Relaxed structures from a DFT study of Y on Zn's site in ZnO (P63mc)

They can include metastable forms and reference structures, such as a clean host or a free molecule. Learned potentials proposed many of the starting structures, and made any amorphous part.

A periodic cell (O70YZn69, charge +1), relaxed in HSE06:
140
Lattice="0 11.2562 -5.221 8.1234 -8.4421 -5.221 -8.1234 -8.4421 -5.221" pbc="T T T"
O -0.035 -9.341 -13.691
O 0.014 -3.752 -13.688
Zn -1.608 -4.687 -13.071
Zn -3.245 -1.859 -13.076
Zn -0.007 -7.475 -13.05
Zn 1.626 -4.697 -13.047
Zn 0.006 -1.886 -13.046
Zn 3.249 -1.876 -13.042
O 0.014 -13.133 -11.08
O -1.608 -10.329 -11.078
O 1.629 -10.324 -11.077
O -3.222 -7.524 -11.083
O 0.008 -7.506 -11.066
O 3.249 -7.513 -11.075
O -1.594 -4.699 -11.082
O 1.634 -4.7 -11.07
O 0.003 -1.876 -11.067
O 3.249 -1.879 -11.064
O -3.243 -1.84 -11.087
O -4.875 0.948 -11.077
O 1.632 0.947 -11.051
O 4.866 0.947 -11.051
O -1.619 0.952 -11.08
Zn -3.171 -3.703 -10.525
Zn -4.874 -0.924 -10.453
Zn -1.607 -0.916 -10.453
Zn 0.002 1.885 -10.45
Zn 0.002 -15.009 -10.449
Zn -1.623 -12.2 -10.45
Zn 1.594 -12.173 -10.394
Zn 0.001 -9.377 -10.44
Zn -1.613 -6.571 -10.447
Zn 1.633 -6.57 -10.437
Zn 3.249 -3.754 -10.44
Zn 0.027 -3.75 -10.448
Zn 1.629 -0.935 -10.447
Zn 4.869 -0.935 -10.447
Zn -6.503 1.872 -10.447
Zn -3.246 1.872 -10.447
Zn 3.249 1.886 -10.409
Zn 6.496 1.885 -10.45
O -1.608 -12.209 -8.469
O -3.234 -9.434 -8.477
O 0.008 -9.377 -8.457
O 3.249 -9.378 -8.456
O -4.875 -6.739 -8.513
O -1.636 -6.561 -8.454
O 1.628 -6.571 -8.453
O 4.87 -6.571 -8.453
O 3.249 -3.751 -8.456
O -6.645 -3.665 -8.512
O -3.104 -3.664 -8.511
O 0.048 -3.742 -8.465
O 6.45 -3.742 -8.465
O -4.875 -0.953 -8.46
O -1.59 -0.899 -8.47
O 1.632 -0.932 -8.464
O 4.866 -0.932 -8.464
O -6.496 1.875 -8.465
O -3.253 1.875 -8.465
O 0 1.889 -8.467
O 6.498 1.889 -8.467
O -1.639 4.69 -8.467
O 1.626 -12.186 -8.436
O 3.249 1.896 -8.41
O -4.875 4.69 -8.446
O 1.635 4.685 -8.416
O 4.863 4.685 -8.416
Y -4.874 -4.691 -7.952
Zn 1.611 0.936 -7.853
Zn 4.888 0.936 -7.853
Zn -0.017 3.756 -7.85
Zn 1.62 6.583 -7.855
Zn -4.874 -10.334 -7.841
Zn -1.601 -10.342 -7.84
Zn 1.631 -10.306 -7.812
Zn 4.867 -10.306 -7.812
Zn -3.202 -7.597 -7.837
Zn 0.008 -7.504 -7.829
Zn 3.249 -7.508 -7.815
Zn -1.528 -4.687 -7.834
Zn 1.649 -4.701 -7.822
Zn 4.849 -4.701 -7.822
Zn 0.014 -1.867 -7.841
Zn 3.249 -1.876 -7.844
Zn 6.485 -1.867 -7.841
Zn -6.551 -1.789 -7.831
Zn -3.198 -1.788 -7.831
Zn -4.875 0.942 -7.836
Zn -1.618 0.967 -7.829
Zn -3.252 3.745 -7.826
Zn 3.249 3.758 -7.766
Zn -1.632 6.556 -7.825
O -6.494 -7.501 -5.862
O -3.256 -7.501 -5.862
O -1.64 -4.69 -5.859
O -3.255 -1.881 -5.856
O -0.017 -1.887 -5.857
O 3.249 -1.881 -5.857
O 1.597 0.917 -5.863
O -0.032 3.743 -5.862
O 1.617 6.602 -5.866
O -0.006 9.395 -5.859
O 0.002 -7.492 -5.843
O 3.249 -7.503 -5.828
O 6.496 -7.492 -5.843
O -4.875 -4.689 -5.803
O 1.622 -4.7 -5.836
O 4.876 -4.7 -5.836
O -1.634 0.936 -5.845
O -3.26 3.742 -5.849
O -1.629 6.566 -5.846
O 3.249 3.754 -5.692
Zn 3.249 1.785 -5.307
Zn 1.545 4.739 -5.305
Zn -4.875 -6.603 -5.182
Zn -1.628 -6.567 -5.228
Zn 1.63 -6.57 -5.195
Zn 4.868 -6.57 -5.195
Zn -0.002 -3.758 -5.229
Zn 3.249 -3.754 -5.232
Zn -3.22 -3.73 -5.173
Zn 1.614 -0.965 -5.241
Zn 4.884 -0.965 -5.241
Zn -4.875 -0.935 -5.215
Zn -1.626 -0.935 -5.219
Zn -3.259 1.872 -5.217
Zn -0.012 1.871 -5.227
Zn -1.653 4.692 -5.227
Zn -0.018 7.526 -5.232
O 1.608 -0.993 -3.256
O -0.017 -3.767 -3.248
O 3.249 -3.759 -3.249
O -3.251 -3.743 -3.215
O -1.633 -0.934 -3.236
O 0.011 1.881 -3.234
Zn -0.025 -1.9 -2.62
Zn 1.576 0.844 -2.617
Zn -1.634 0.938 -2.608
Zn -0.098 3.753 -2.613

A periodic cell (O70YZn69, charge +1), relaxed in DD-r2SCAN (23.1% exact exchange):
140
Lattice="0 11.1744 -5.1763 8.0644 -8.3808 -5.1763 -8.0644 -8.3808 -5.1763" pbc="T T T"
O -0.039 -9.269 -13.576
O 0.016 -3.725 -13.573
Zn -1.594 -4.652 -12.963
Zn -3.222 -1.844 -12.969
Zn -0.008 -7.418 -12.94
Zn 1.616 -4.664 -12.939
Zn 0.009 -1.873 -12.938
Zn 3.225 -1.863 -12.933
O 0.016 -13.037 -10.987
O -1.595 -10.256 -10.986
O 1.618 -10.249 -10.983
O -3.195 -7.472 -10.992
O 0.009 -7.452 -10.972
O 3.225 -7.46 -10.982
O -1.578 -4.667 -10.99
O 1.624 -4.668 -10.977
O 0.003 -1.863 -10.973
O 3.225 -1.867 -10.97
O -3.219 -1.822 -10.995
O -4.84 0.943 -10.985
O -1.607 0.947 -10.988
O 1.621 0.941 -10.955
O 4.829 0.941 -10.955
Zn 0.004 -14.9 -10.363
Zn -1.61 -12.113 -10.365
Zn 0.001 -9.31 -10.353
Zn -1.6 -6.524 -10.361
Zn 1.622 -6.524 -10.35
Zn -3.14 -3.671 -10.443
Zn 0.03 -3.723 -10.361
Zn 3.225 -3.727 -10.352
Zn -4.84 -0.915 -10.367
Zn -1.595 -0.908 -10.367
Zn 1.617 -0.928 -10.362
Zn 4.833 -0.928 -10.362
Zn -6.456 1.858 -10.361
Zn -3.223 1.858 -10.361
Zn 0.001 1.872 -10.365
Zn 6.449 1.873 -10.365
Zn 1.586 -12.086 -10.311
Zn 3.225 1.873 -10.315
O -1.594 -12.123 -8.399
O 1.615 -12.096 -8.365
O -3.208 -9.372 -8.408
O 0.008 -9.308 -8.384
O 3.225 -9.309 -8.384
O -4.84 -6.71 -8.448
O -1.625 -6.513 -8.383
O 1.617 -6.524 -8.381
O 4.833 -6.524 -8.381
O 0.053 -3.714 -8.394
O 3.225 -3.725 -8.384
O 6.397 -3.714 -8.394
O -6.614 -3.629 -8.446
O -3.065 -3.628 -8.446
O -4.84 -0.948 -8.39
O -1.576 -0.888 -8.4
O 1.62 -0.925 -8.394
O 4.83 -0.925 -8.394
O -6.448 1.86 -8.395
O -3.231 1.86 -8.395
O -0.001 1.877 -8.397
O 6.451 1.877 -8.397
O -4.839 4.657 -8.377
O -1.63 4.656 -8.397
O 3.225 1.885 -8.331
O 1.624 4.65 -8.337
O 4.826 4.65 -8.337
Y -4.839 -4.658 -7.914
Zn -4.84 -10.259 -7.779
Zn -1.587 -10.269 -7.777
Zn -3.176 -7.548 -7.775
Zn 0.008 -7.449 -7.763
Zn -1.513 -4.653 -7.769
Zn 1.638 -4.669 -7.755
Zn 4.812 -4.669 -7.754
Zn 0.013 -1.854 -7.779
Zn 3.225 -1.862 -7.781
Zn 6.437 -1.854 -7.779
Zn -6.507 -1.771 -7.766
Zn -3.172 -1.771 -7.766
Zn -4.84 0.933 -7.772
Zn 1.596 0.929 -7.791
Zn 4.854 0.929 -7.791
Zn -1.607 0.963 -7.764
Zn -3.231 3.717 -7.763
Zn -0.02 3.729 -7.787
Zn -1.623 6.508 -7.762
Zn 1.607 6.537 -7.793
Zn 1.62 -10.231 -7.747
Zn 4.83 -10.231 -7.746
Zn 3.225 -7.454 -7.748
Zn 3.225 3.731 -7.685
O -6.447 -7.447 -5.815
O -3.232 -7.447 -5.815
O 0.003 -7.435 -5.792
O 3.225 -7.449 -5.776
O 6.447 -7.435 -5.792
O -4.839 -4.656 -5.762
O -1.63 -4.657 -5.811
O 1.609 -4.668 -5.784
O 4.841 -4.668 -5.784
O -3.232 -1.868 -5.807
O -0.02 -1.875 -5.81
O 3.225 -1.867 -5.81
O -1.624 0.928 -5.795
O 1.58 0.908 -5.816
O -3.238 3.713 -5.801
O -0.036 3.714 -5.814
O -1.617 6.518 -5.797
O 1.604 6.559 -5.819
O -0.007 9.328 -5.812
O 3.225 3.727 -5.621
Zn 3.225 1.762 -5.27
Zn 1.525 4.71 -5.266
Zn -1.618 -6.519 -5.187
Zn -0.005 -3.732 -5.188
Zn 3.225 -3.726 -5.191
Zn 1.6 -0.96 -5.202
Zn 4.85 -0.96 -5.201
Zn -4.84 -0.929 -5.172
Zn -1.616 -0.93 -5.176
Zn -3.237 1.857 -5.174
Zn -0.015 1.857 -5.184
Zn -1.644 4.658 -5.185
Zn -0.02 7.473 -5.191
Zn -4.839 -6.553 -5.145
Zn 1.618 -6.524 -5.147
Zn 4.832 -6.524 -5.147
Zn -3.201 -3.705 -5.134
O -3.23 -3.715 -3.188
O -0.021 -3.742 -3.223
O 3.225 -3.732 -3.224
O 1.594 -0.991 -3.232
O -1.623 -0.927 -3.208
O 0.01 1.868 -3.207
Zn -0.028 -1.889 -2.601
Zn 1.562 0.833 -2.599
Zn -1.622 0.932 -2.587
Zn -0.102 3.728 -2.593

A periodic cell (O70YZn69, charge +1), relaxed in r2SCAN:
140
Lattice="0 11.2083 -5.2113 8.0889 -8.4062 -5.2113 -8.0889 -8.4062 -5.2113" pbc="T T T"
O -0.039 -9.297 -13.672
O 0.016 -3.737 -13.668
Zn -3.232 -1.85 -13.054
Zn -0.008 -7.44 -13.024
Zn -1.6 -4.665 -13.048
Zn 1.62 -4.679 -13.023
Zn 0.008 -1.879 -13.022
Zn 3.235 -1.869 -13.018
O 0.016 -13.077 -11.064
O -1.599 -10.287 -11.064
O 1.623 -10.28 -11.061
O -3.204 -7.495 -11.069
O 3.235 -7.482 -11.06
O -1.583 -4.681 -11.067
O 1.628 -4.682 -11.054
O 0.003 -1.869 -11.05
O -3.229 -1.827 -11.073
O -4.854 0.946 -11.062
O -1.612 0.95 -11.065
O 0.009 -7.475 -11.049
O 3.235 -1.873 -11.047
O 1.626 0.944 -11.033
O 4.843 0.944 -11.033
Zn -3.152 -3.684 -10.51
Zn 0.003 -14.946 -10.43
Zn -1.615 -12.15 -10.432
Zn 1.59 -12.122 -10.375
Zn 0.001 -9.339 -10.42
Zn -1.605 -6.544 -10.427
Zn 1.627 -6.544 -10.417
Zn 0.029 -3.735 -10.429
Zn 3.235 -3.739 -10.419
Zn -4.854 -0.918 -10.434
Zn -1.6 -0.911 -10.434
Zn 1.622 -0.931 -10.429
Zn 4.848 -0.931 -10.429
Zn -6.476 1.864 -10.429
Zn -3.233 1.864 -10.429
Zn 0.001 1.878 -10.432
Zn 3.235 1.879 -10.383
Zn 6.468 1.878 -10.432
O -1.599 -12.16 -8.459
O -3.218 -9.401 -8.469
O -4.854 -6.73 -8.508
O 0.054 -3.725 -8.454
O 6.416 -3.725 -8.454
O -6.634 -3.64 -8.506
O -3.074 -3.639 -8.506
O -1.58 -0.89 -8.46
O 1.625 -0.928 -8.454
O 4.845 -0.928 -8.454
O -6.468 1.866 -8.455
O -3.241 1.866 -8.455
O 0 1.882 -8.457
O 6.47 1.882 -8.457
O -1.635 4.67 -8.457
O 1.62 -12.132 -8.423
O 0.008 -9.336 -8.445
O 3.235 -9.337 -8.444
O -1.629 -6.533 -8.443
O 1.622 -6.544 -8.441
O 4.848 -6.544 -8.441
O 3.235 -3.735 -8.445
O -4.854 -0.95 -8.45
O 3.235 1.891 -8.393
O -4.854 4.671 -8.434
O 1.629 4.664 -8.4
O 4.84 4.664 -8.399
Y -4.854 -4.672 -7.949
Zn -4.854 -10.29 -7.828
Zn -1.591 -10.301 -7.827
Zn 1.624 -10.261 -7.796
Zn 4.845 -10.261 -7.796
Zn -3.186 -7.57 -7.825
Zn 0.008 -7.471 -7.813
Zn 3.235 -7.477 -7.798
Zn -1.517 -4.667 -7.819
Zn 1.643 -4.684 -7.804
Zn 4.826 -4.684 -7.804
Zn 0.013 -1.859 -7.828
Zn 3.235 -1.868 -7.831
Zn 6.456 -1.859 -7.828
Zn -6.526 -1.776 -7.816
Zn -3.182 -1.776 -7.816
Zn -4.854 0.936 -7.822
Zn 1.602 0.932 -7.84
Zn 4.868 0.932 -7.84
Zn -1.612 0.966 -7.813
Zn -3.239 3.727 -7.812
Zn -0.019 3.741 -7.837
Zn -1.627 6.527 -7.811
Zn 1.612 6.556 -7.843
Zn 3.235 3.742 -7.734
O -6.466 -7.469 -5.857
O -3.242 -7.469 -5.857
O -1.635 -4.671 -5.853
O -0.02 -1.881 -5.852
O 3.235 -1.872 -5.853
O 1.585 0.911 -5.858
O -0.036 3.725 -5.856
O 1.61 6.579 -5.861
O -0.007 9.356 -5.854
O 0.003 -7.458 -5.835
O 3.235 -7.471 -5.82
O 6.466 -7.458 -5.835
O -4.854 -4.67 -5.791
O 1.614 -4.682 -5.827
O 4.855 -4.682 -5.827
O -3.242 -1.874 -5.849
O -1.629 0.931 -5.838
O -3.248 3.724 -5.843
O -1.622 6.538 -5.839
O 3.235 3.738 -5.672
Zn 3.235 1.769 -5.302
Zn 1.532 4.722 -5.299
Zn -4.854 -6.575 -5.174
Zn -1.622 -6.54 -5.219
Zn 1.624 -6.544 -5.179
Zn 4.846 -6.544 -5.179
Zn -3.209 -3.716 -5.163
Zn -0.004 -3.744 -5.221
Zn 3.235 -3.738 -5.224
Zn 1.605 -0.963 -5.234
Zn 4.864 -0.963 -5.234
Zn -4.854 -0.932 -5.205
Zn -1.621 -0.933 -5.209
Zn -3.246 1.862 -5.206
Zn -0.015 1.862 -5.216
Zn -1.648 4.672 -5.217
Zn -0.02 7.495 -5.223
O 1.599 -0.995 -3.257
O -0.02 -3.754 -3.248
O -3.239 -3.726 -3.211
O 3.235 -3.743 -3.249
O -1.628 -0.93 -3.234
O 0.01 1.873 -3.232
Zn -0.028 -1.894 -2.616
Zn 1.566 0.836 -2.614
Zn -1.627 0.935 -2.602
Zn -0.102 3.738 -2.608
